Relaxed structures from a DFT study of cleavage through a sheet of Cu on Pt sites in the (111) plane of Pt (Fm-3m); 3.72 Cu per nm² or 1 per 4 primitive cells of the plane, neutral cell, cut between atomic planes 2.27 Å apart

They can include metastable forms, forms that only their symmetry keeps from distorting, and reference structures, such as a clean host or a free molecule. Many lattices were held, and may come from another functional. Learned potentials proposed many of the starting structures, and made any amorphous part.

A slab (28 Pt atoms), relaxed in r2SCAN with the first 4 atoms held:
28
Lattice="5.5716 0 0 2.7858 4.8252 0 0 0 26.1" pbc="T T F"
Pt 1.393 0.804 13.074
Pt 4.179 0.804 13.074
Pt 2.786 3.217 13.074
Pt 5.572 3.217 13.074
Pt 1.383 0.801 6.234
Pt 4.169 0.801 6.234
Pt 2.776 3.214 6.234
Pt 5.562 3.214 6.234
Pt 2.777 1.607 8.545
Pt 5.563 1.607 8.545
Pt 4.17 4.019 8.545
Pt 6.956 4.019 8.545
Pt 2.782 0.001 10.812
Pt 5.567 0.001 10.812
Pt 4.175 2.413 10.812
Pt 6.96 2.413 10.812
Pt 2.786 1.604 15.336
Pt 5.571 1.604 15.336
Pt 4.178 4.016 15.336
Pt 6.964 4.016 15.336
Pt 1.387 2.401 17.602
Pt 4.173 2.401 17.602
Pt 2.78 4.814 17.602
Pt 5.566 4.814 17.602
Pt 1.379 0.786 19.914
Pt 4.165 0.786 19.914
Pt 2.772 3.199 19.914
Pt 5.558 3.199 19.914

A slab (1 Cu and 27 Pt atoms), relaxed in r2SCAN with the first 4 atoms held:
28
Lattice="5.5716 0 0 2.7858 4.8252 0 0 0 26.1" pbc="T T F"
Pt 1.396 0.809 13.074
Pt 4.182 0.809 13.074
Pt 2.789 3.222 13.074
Pt 5.575 3.222 13.074
Pt 1.396 0.809 6.232
Pt 4.182 0.809 6.232
Pt 2.788 3.222 6.232
Pt 5.575 3.222 6.232
Pt 2.789 1.613 8.543
Pt 5.574 1.613 8.543
Pt 4.182 4.026 8.543
Pt 6.967 4.026 8.54
Pt 0.003 0.005 10.809
Pt 2.789 0.005 10.809
Pt 1.396 2.418 10.809
Pt 4.182 2.417 10.813
Pt 6.967 4.026 15.322
Pt 2.787 1.612 15.353
Pt 5.576 1.612 15.353
Pt 4.182 4.028 15.353
Pt 0.01 0.009 17.626
Pt 2.782 0.009 17.626
Pt 1.396 2.409 17.626
Pt 4.182 2.417 17.612
Cu 1.396 0.809 19.828
Pt 4.182 0.817 19.865
Pt 2.796 3.218 19.865
Pt 5.567 3.218 19.865

A periodic cell of the crystal with a sheet of the guest (CuPt27), relaxed in r2SCAN with its height free:
{"group": "R-3m", "cell": {"a": 5.572, "c": 47.525}, "sites": [["Cu", "3b", 0, 0, 0.5], ["Pt", "6c", 0, 0, 0.0715], ["Pt", "6c", 0, 0, 0.2137], ["Pt", "6c", 0, 0, 0.3573], ["Pt", "9d", 0, 0.5, 0.5], ["Pt", "18h", 0.0005, 0.5003, 0.3573], ["Pt", "18h", 0.0006, 0.5003, 0.0721], ["Pt", "18h", 0.002, 0.501, 0.2132]]}
